Relaxed structures: P21/c Ba2TiO4(001) on P-421m BaSe3(100)

2 cells of Ba2TiO4(001) on 3 of BaSe3(100), with [010] along [010]; the film is strained by +4.1% and −4.5% in the plane and +0.6% along its normal. The learned potential PET-MAD placed the film on the substrate, for up to three pairs of terminations. DFT then relaxed up to 6 Å on each side of the interface, with the rest of the substrate held and the rest of the film rigid, and the same atoms of each slab alone.

The interface (53 Ba, 64 O, 63 Se and 16 Ti atoms), relaxed in r2SCAN+rVV10:
196
Lattice="0 7.3075 0 -12.6858 0 0 0 0 60.48" pbc="T T F"
Se -10.578 2.006 7.203
Se -6.35 2.006 7.203
Se -2.121 2.006 7.203
Se -11.907 3.45 8.502
Se -7.679 3.45 8.502
Se -3.45 3.45 8.502
Ba -12.663 0.088 8.905
Ba -8.434 0.088 8.905
Ba -4.206 0.088 8.905
Se -10.606 4.957 9.898
Se -6.377 4.957 9.898
Se -2.148 4.957 9.898
Se -10.513 1.46 10.984
Se -6.284 1.46 10.984
Se -2.055 1.46 10.984
Ba -12.669 3.712 12.299
Ba -8.441 3.712 12.299
Ba -4.212 3.712 12.299
Se -9.19 0.042 12.381
Se -4.962 0.042 12.381
Se -0.733 0.042 12.381
Se -10.513 5.91 13.725
Se -6.285 5.91 13.725
Se -2.056 5.91 13.725
Se -10.63 2.256 14.584
Se -6.401 2.256 14.584
Se -2.172 2.256 14.584
Ba -8.457 0 15.981
Ba -4.229 0 15.981
Ba 0 0 15.981
Se -11.961 3.654 15.981
Se -7.733 3.654 15.981
Se -3.504 3.654 15.981
Se -10.63 5.051 17.379
Se -6.401 5.051 17.379
Se -2.172 5.051 17.379
Se -10.513 1.397 18.237
Se -6.285 1.397 18.237
Se -2.056 1.397 18.237
Se -9.182 0 19.635
Se -4.953 0 19.635
Se -0.724 0 19.635
Ba -8.457 3.654 19.635
Ba -4.229 3.654 19.635
Ba 0 3.654 19.635
Se -10.513 5.91 21.032
Se -6.285 5.91 21.032
Se -2.056 5.91 21.032
Se -10.63 2.256 21.891
Se -6.401 2.256 21.891
Se -2.172 2.256 21.891
Ba -8.457 0 23.289
Ba -4.229 0 23.289
Ba 0 0 23.289
Se -11.961 3.654 23.289
Se -7.733 3.654 23.289
Se -3.504 3.654 23.289
Se -10.63 5.051 24.686
Se -6.401 5.051 24.686
Se -2.172 5.051 24.686
Se -10.513 1.397 25.545
Se -6.285 1.397 25.545
Se -2.056 1.397 25.545
Ba -0.011 3.624 26.949
Ba -4.237 3.665 26.908
Se -9.196 7.293 26.939
Se -0.71 7.28 26.895
Se -4.949 0.02 26.962
Ba -8.442 3.655 26.962
Se -10.546 5.91 28.334
Se -2.055 5.917 28.295
Se -6.226 5.914 28.386
Se -2.327 2.076 29.179
Se -10.62 2.191 29.314
Se -6.47 2.154 29.255
Se -3.679 3.626 30.31
Se -12.098 3.639 30.494
Ba -0.138 0.07 30.586
Se -7.835 3.568 30.596
Ba -8.434 7.116 30.601
Ba -4.39 0.179 31.265
Se -2.309 5.059 31.643
Se -6.389 4.9 31.918
Se -10.857 5.142 31.872
O -8.635 0.299 33.202
O -12.495 0.691 33.223
O -5.717 1.054 33.3
Ba -10.4 2.304 33.341
O -2.761 0.616 33.469
Ba -4.107 3.083 33.557
Ti -7.317 1.118 34.178
Ti -1.234 1.171 34.257
Ba -0.739 5.272 34.397
O -7.978 2.733 34.57
O -1.448 2.913 34.647
Ba -7.973 5.245 34.729
O -10.933 4.999 34.881
O -5.226 5.006 34.95
Ba -4.317 0.034 35.81
O -7.174 0.246 35.798
O -1.084 0.268 35.886
O -10.672 2.284 35.949
O -4.269 2.533 36.124
Ti -10.915 4.029 36.385
Ti -4.785 4.211 36.505
Ba -11.126 7.286 36.514
O -3.28 5.022 37.106
O -9.461 4.722 37.188
O -12.451 4.457 37.288
Ba -7.961 2.39 37.455
Ba -1.813 2.58 37.46
O -6.219 4.296 37.62
Ba -7.748 6.16 38.592
Ba -1.405 6.16 38.592
O -9.746 0.761 38.708
O -3.404 0.761 38.708
O -12.661 1.236 39.227
O -6.318 1.236 39.227
Ti -11.137 0.444 39.841
Ti -4.794 0.444 39.841
Ba -11.236 3.603 39.876
Ba -4.893 3.603 39.876
O -8.521 3.796 39.931
O -2.178 3.796 39.931
O -11.46 6.017 40.063
O -5.117 6.017 40.063
O -7.832 6.274 41.344
O -1.489 6.274 41.344
O -10.782 1.188 41.478
O -4.439 1.188 41.478
Ba -8.067 1.381 41.534
Ba -1.724 1.381 41.534
Ti -8.165 4.54 41.567
Ti -1.822 4.54 41.567
O -6.648 3.742 42.189
O -0.305 3.742 42.189
O -9.56 4.229 42.695
O -3.217 4.229 42.695
Ba -11.553 6.133 42.816
Ba -5.21 6.133 42.816
Ba -11.246 2.48 43.862
Ba -4.903 2.48 43.862
O -6.898 0.572 43.98
O -0.555 0.572 43.98
O -9.812 0.099 44.496
O -3.469 0.099 44.496
Ti -8.288 0.889 45.113
Ti -1.945 0.889 45.113
Ba -8.393 5.038 45.147
Ba -2.05 5.038 45.147
O -12.017 4.847 45.202
O -5.674 4.847 45.202
O -8.615 2.623 45.337
O -2.272 2.623 45.337
O -11.335 2.364 46.612
O -4.992 2.364 46.612
O -7.937 0.141 46.748
O -1.594 0.141 46.748
Ti -11.664 4.098 46.837
Ti -5.321 4.098 46.837
Ba -11.562 7.256 46.803
Ba -5.219 7.256 46.803
O -10.145 4.893 47.46
O -3.802 4.893 47.46
O -6.714 4.412 47.966
O -0.371 4.412 47.966
Ba -8.711 2.508 48.087
Ba -2.368 2.508 48.087
Ba -8.405 6.158 49.125
Ba -2.062 6.158 49.125
O -10.407 0.744 49.402
O -4.064 0.744 49.402
O -7.042 1.217 49.845
O -0.699 1.217 49.845
Ti -11.88 0.335 50.434
Ti -5.537 0.335 50.434
O -9.164 3.954 50.4
O -2.821 3.954 50.4
Ba -11.907 3.503 50.535
Ba -5.565 3.503 50.535
O -12.32 5.918 50.574
O -5.977 5.918 50.574
Ba -8.908 1.488 51.971
Ba -2.565 1.488 51.971
O -11.511 0.862 52.102
O -5.168 0.862 52.102
Ti -8.954 4.635 52.106
Ti -2.611 4.635 52.106
O -8.493 6.385 52.212
O -2.15 6.385 52.212
O -7.517 3.744 52.733
O -1.174 3.744 52.733
O -10.536 4.191 52.833
O -4.194 4.191 52.833
Ba -12.353 5.858 53.259
Ba -6.01 5.858 53.259

The strained slab of P21/c Ba2TiO4(001) alone (32 Ba, 64 O and 16 Ti atoms), relaxed in r2SCAN+rVV10:
112
Lattice="0 7.3075 0 -12.6858 0 0 0 0 33.6" pbc="T T F"
Ba -10.468 2.19 6.895
Ba -4.126 2.187 6.895
O -12.276 0.499 7.292
O -5.934 0.496 7.293
O -8.964 0.052 7.424
O -2.62 0.052 7.422
O -7.984 2.689 7.907
O -1.642 2.689 7.908
Ti -7.516 0.942 8.031
Ti -1.173 0.943 8.031
O -11.299 4.497 8.047
O -4.955 4.496 8.046
Ba -7.568 5.11 8.217
Ba -1.228 5.11 8.217
O -10.501 2.242 9.556
O -4.159 2.242 9.557
Ba -10.896 7.13 9.613
Ba -4.555 7.13 9.616
O -7.303 0.269 9.741
O -0.96 0.268 9.74
Ti -10.938 3.966 9.715
Ti -4.594 3.966 9.714
O -9.428 4.838 10.305
O -3.085 4.838 10.305
O -12.421 4.371 10.736
O -6.078 4.372 10.734
Ba -8.064 2.469 11.024
Ba -1.721 2.469 11.023
Ba -7.76 6.129 12.053
Ba -1.417 6.129 12.053
O -9.759 0.73 12.17
O -3.416 0.73 12.17
O -12.673 1.205 12.688
O -6.33 1.205 12.688
Ti -11.149 0.413 13.303
Ti -4.807 0.413 13.303
Ba -11.248 3.572 13.338
Ba -4.905 3.572 13.338
O -8.533 3.765 13.392
O -2.19 3.765 13.392
O -11.473 5.986 13.524
O -5.13 5.986 13.524
O -7.844 6.243 14.806
O -1.501 6.243 14.806
O -10.795 1.157 14.939
O -4.452 1.157 14.939
Ba -8.079 1.35 14.995
Ba -1.736 1.35 14.995
Ti -8.178 4.51 15.028
Ti -1.835 4.51 15.028
O -6.66 3.711 15.651
O -0.317 3.711 15.651
O -9.573 4.198 16.157
O -3.23 4.198 16.157
Ba -11.565 6.102 16.278
Ba -5.222 6.102 16.278
Ba -11.258 2.449 17.324
Ba -4.915 2.449 17.324
O -6.91 0.541 17.441
O -0.567 0.541 17.441
O -9.824 0.068 17.957
O -3.482 0.068 17.957
Ti -8.301 0.859 18.575
Ti -1.958 0.859 18.575
Ba -8.406 5.007 18.608
Ba -2.063 5.007 18.608
O -12.029 4.816 18.663
O -5.686 4.816 18.663
O -8.628 2.592 18.798
O -2.285 2.592 18.798
O -11.347 2.333 20.074
O -5.004 2.333 20.074
O -7.949 0.11 20.21
O -1.607 0.11 20.21
Ti -11.677 4.067 20.298
Ti -5.334 4.067 20.298
Ba -11.574 7.225 20.265
Ba -5.231 7.225 20.265
O -10.158 4.862 20.922
O -3.815 4.862 20.922
O -6.726 4.381 21.428
O -0.384 4.381 21.428
Ba -8.723 2.477 21.549
Ba -2.38 2.477 21.549
Ba -8.417 6.127 22.587
Ba -2.074 6.127 22.587
O -10.42 0.713 22.863
O -4.077 0.713 22.863
O -7.054 1.186 23.307
O -0.712 1.186 23.307
Ti -11.892 0.304 23.895
Ti -5.55 0.304 23.895
O -9.177 3.923 23.862
O -2.834 3.923 23.862
Ba -11.92 3.473 23.996
Ba -5.577 3.473 23.996
O -12.332 5.887 24.035
O -5.989 5.887 24.035
Ba -8.92 1.457 25.432
Ba -2.577 1.457 25.432
O -11.524 0.831 25.563
O -5.181 0.831 25.563
Ti -8.966 4.604 25.568
Ti -2.623 4.604 25.568
O -8.505 6.354 25.674
O -2.162 6.354 25.674
O -7.53 3.713 26.195
O -1.187 3.713 26.195
O -10.549 4.16 26.295
O -4.206 4.16 26.295
Ba -12.365 5.827 26.72
Ba -6.022 5.827 26.72
